Relaxed surfaces of ZnS (F-43m)

Miller indices refer to the conventional cell with roughly a = 5.4 Å. A slab's termination, or an adsorbate's site, needn't be the most stable one. Unless it was free, the lattice is the bulk crystal's, which may come from another functional.

A (110) slab (8 S and 8 Zn atoms), relaxed in r2SCAN+D3(BJ):
16
Lattice="3.7913 0 0 0 5.3617 0 0 0 27.2095" pbc="T T F"
S 1.896 1.37 6.818
Zn 0 0.306 7.387
Zn 1.896 2.612 8.762
S 0 3.959 8.883
S 1.896 1.298 10.729
Zn 0 5.309 10.794
Zn 1.896 2.623 12.633
S 0 3.967 12.674
S 1.896 1.286 14.535
Zn 0 5.304 14.577
Zn 1.896 2.629 16.415
S 0 3.979 16.48
S 1.896 1.279 18.327
Zn 0 5.293 18.447
Zn 1.896 2.987 19.823
S 0 4.05 20.391

A (110) slab (11 S and 11 Zn atoms), relaxed in r2SCAN+D3(BJ) with the first 6 atoms held:
22
Lattice="3.7913 0 0 0 5.3617 0 0 0 32.8964" pbc="T T F"
Zn 0 0 14.553
S 1.896 1.34 14.553
Zn 1.896 2.681 16.448
S 0 4.021 16.448
Zn 0 0 18.344
S 1.896 1.34 18.344
S 1.896 1.422 6.822
Zn 0 0.358 7.388
Zn 1.896 2.662 8.77
S 0 4.01 8.882
S 1.896 1.348 10.735
Zn 0 5.359 10.79
Zn 1.896 2.669 12.643
S 0 4.013 12.666
S 0 4.013 20.23
Zn 1.896 2.669 20.253
Zn 0 5.359 22.106
S 1.896 1.348 22.162
S 0 4.01 24.015
Zn 1.896 2.662 24.127
Zn 0 0.358 25.509
S 1.896 1.422 26.074
